Relaxed surfaces of Mg2Cd3S4Te (P21)

Miller indices refer to the conventional cell with roughly a = 7.3 Å, b = 6.8 Å, c = 11.1 Å, beta = 109.1°. A slab's termination, or an adsorbate's site, needn't be the most stable one. Unless it was free, the lattice is the bulk crystal's, which may come from another functional.

A (10-1) slab (12 Cd, 8 Mg, 16 S and 4 Te atoms), relaxed in r2SCAN:
40
Lattice="6.8101 0 0 0 11.0919 0 0 0 27.3173" pbc="T T F"
Te 4.129 8.943 6.807
Cd 6.64 8.464 7.73
S 0.798 6.21 7.786
Cd 3.19 6.722 8.095
S 4.197 1.658 8.709
Mg 3.431 10.494 9.059
S 0.939 10.282 9.157
Cd 6.528 1.387 9.33
Mg 0.014 5.505 9.956
S 4.335 5.458 9.963
Mg 3.427 3.178 10.41
S 0.941 3.277 10.464
Mg 0.009 9.304 11.225
S 4.369 9.518 11.164
Cd 3.421 7.181 11.629
S 0.856 7.068 11.72
S 4.293 2.421 12.623
Cd 0.029 2.642 12.772
Te 0.903 11.073 13.147
Cd 3.74 11.055 13.136
Cd 0.335 6.483 14.181
Te 4.308 6.464 14.171
Cd 3.434 3.804 14.545
S 0.888 4.025 14.694
S 4.261 10.47 15.597
Cd 0.016 10.357 15.688
Mg 3.415 8.234 16.092
S 0.963 8.02 16.153
S 4.346 3.169 16.853
Mg 0.022 3.268 16.908
Mg 3.419 0.941 17.361
S 0.93 0.987 17.354
Cd 3.123 5.059 17.988
S 4.344 7.255 18.16
Mg 0.026 7.044 18.258
S 0.792 4.788 18.608
Cd 6.595 10.816 19.222
S 4.203 0.235 19.531
Cd 3.235 9.074 19.587
Te 0.724 8.595 20.51

A (001) slab (6 Cd, 4 Mg, 8 S and 2 Te atoms), relaxed in r2SCAN with the first 4 atoms held:
20
Lattice="6.8101 0 0 0 7.2613 0 0 0 22.936" pbc="T T F"
Te 4.221 1.184 11.42
Cd 0.235 1.126 11.454
Cd 3.353 5.781 11.567
S 0.796 5.889 11.617
Te 0.741 5.824 7.056
S 4.171 1.41 7.17
Cd 6.515 0.99 7.779
Cd 3.28 6.479 7.841
Mg 3.356 2.563 9.114
S 0.912 2.492 9.41
S 4.319 4.786 9.426
Mg 6.793 4.778 9.542
S 0.813 2.42 13.613
Mg 6.804 4.748 13.685
S 4.309 4.818 13.736
Cd 3.376 2.433 13.851
Cd 6.498 0.761 15.157
Mg 3.152 6.368 15.202
S 0.866 5.918 15.611
S 4.176 1.15 15.851

A (100) slab (12 Cd, 8 Mg, 16 S and 4 Te atoms), relaxed in r2SCAN:
40
Lattice="6.8101 0 0 0 11.1456 0 0 0 26.9594" pbc="T T F"
S 4.188 0.058 7.182
S 0.904 2.515 7.462
Cd 6.536 0.374 7.787
Te 4.134 7.02 7.941
Mg 3.154 2.007 8.033
Mg 3.442 9.592 8.818
Cd 6.632 7.364 8.922
S 0.944 9.616 8.993
Cd 0.024 3.361 9.654
S 4.277 3.154 9.84
Cd 3.442 5.563 10.211
S 0.858 5.644 10.427
S 4.37 10.231 11.048
Mg 0.012 10.124 11.221
Cd 3.728 1.501 11.732
Te 0.888 1.553 11.694
S 4.348 6.246 12.528
Mg 0.011 6.311 12.651
Cd 3.429 8.615 12.786
S 0.865 8.619 12.937
S 4.27 2.527 14.023
Cd 0.024 2.531 14.173
Mg 3.416 4.834 14.308
S 0.943 4.899 14.431
Cd 0.323 9.645 15.228
Te 4.294 9.592 15.265
Mg 3.417 1.021 15.738
S 0.965 0.915 15.912
S 4.263 5.501 16.532
Cd 0.037 5.582 16.748
S 0.872 7.992 17.12
Cd 3.429 7.785 17.306
S 4.349 1.529 17.966
Cd 3.227 3.781 18.037
Mg 0.037 1.554 18.142
Mg 6.559 9.138 18.927
Te 0.729 4.125 19.019
Cd 3.131 10.772 19.173
S 4.309 8.631 19.498
S 0.783 11.088 19.777

A (10-2) slab (18 Cd, 12 Mg, 24 S and 6 Te atoms), relaxed in r2SCAN with the first 24 atoms held:
60
Lattice="6.8101 0 0 0 15.0761 0 0 0 29.2398" pbc="T T F"
S 4.22 4.669 11.766
Cd 6.769 4.804 11.927
S 0.894 13.293 12.252
Mg 3.331 13.431 12.434
S 4.201 0.559 13.039
S 0.796 9.311 13.012
Cd 3.353 9.423 12.973
Cd 6.758 0.446 13.078
Mg 6.736 11.514 13.617
S 4.299 11.653 13.8
Cd 3.364 5.065 14.124
S 0.815 5.2 14.285
Cd 0.235 7.633 14.871
Te 4.221 7.615 14.935
Mg 3.369 1.178 15.275
S 0.897 1.273 15.305
S 4.302 3.39 15.808
Mg 6.774 3.485 15.837
Te 0.816 12.124 16.177
Cd 3.64 12.107 16.242
S 4.22 14.539 16.828
Cd 6.769 14.674 16.988
S 0.894 8.087 17.313
Mg 3.331 8.225 17.496
S 0.789 3.446 7.113
Mg 3.038 3.736 7.779
S 0.663 14.46 7.882
S 4.109 5.833 7.957
Cd 6.464 5.252 8.339
Mg 6.729 1.609 8.435
Cd 2.951 14.856 8.512
S 4.275 1.869 8.725
S 0.669 10.36 9.076
Cd 3.027 10.366 9.579
Cd 0.298 12.777 9.737
Te 4.254 12.824 9.852
Mg 3.341 6.378 10.177
S 0.856 6.491 10.218
Mg 6.771 8.745 10.729
S 4.292 8.578 10.764
Te 0.786 2.242 11.076
Cd 3.614 2.263 11.228
S 0.8 4.123 18.048
Cd 3.406 4.086 18.141
Cd 6.739 10.298 18.076
S 4.19 10.426 18.093
Mg 6.767 6.322 18.8
S 4.294 6.436 18.833
S 0.834 0.001 19.348
Cd 3.467 15.023 19.274
Cd 6.596 2.297 19.44
Te 4.047 2.495 20.346
S 0.886 11.067 20.354
Mg 3.405 11.117 20.364
Mg 6.521 13.185 20.373
Cd 3.233 7.397 20.935
S 4.25 13.295 20.907
Cd 6.498 9.101 21.436
Te 0.698 6.556 21.501
S 4.129 9.434 21.968
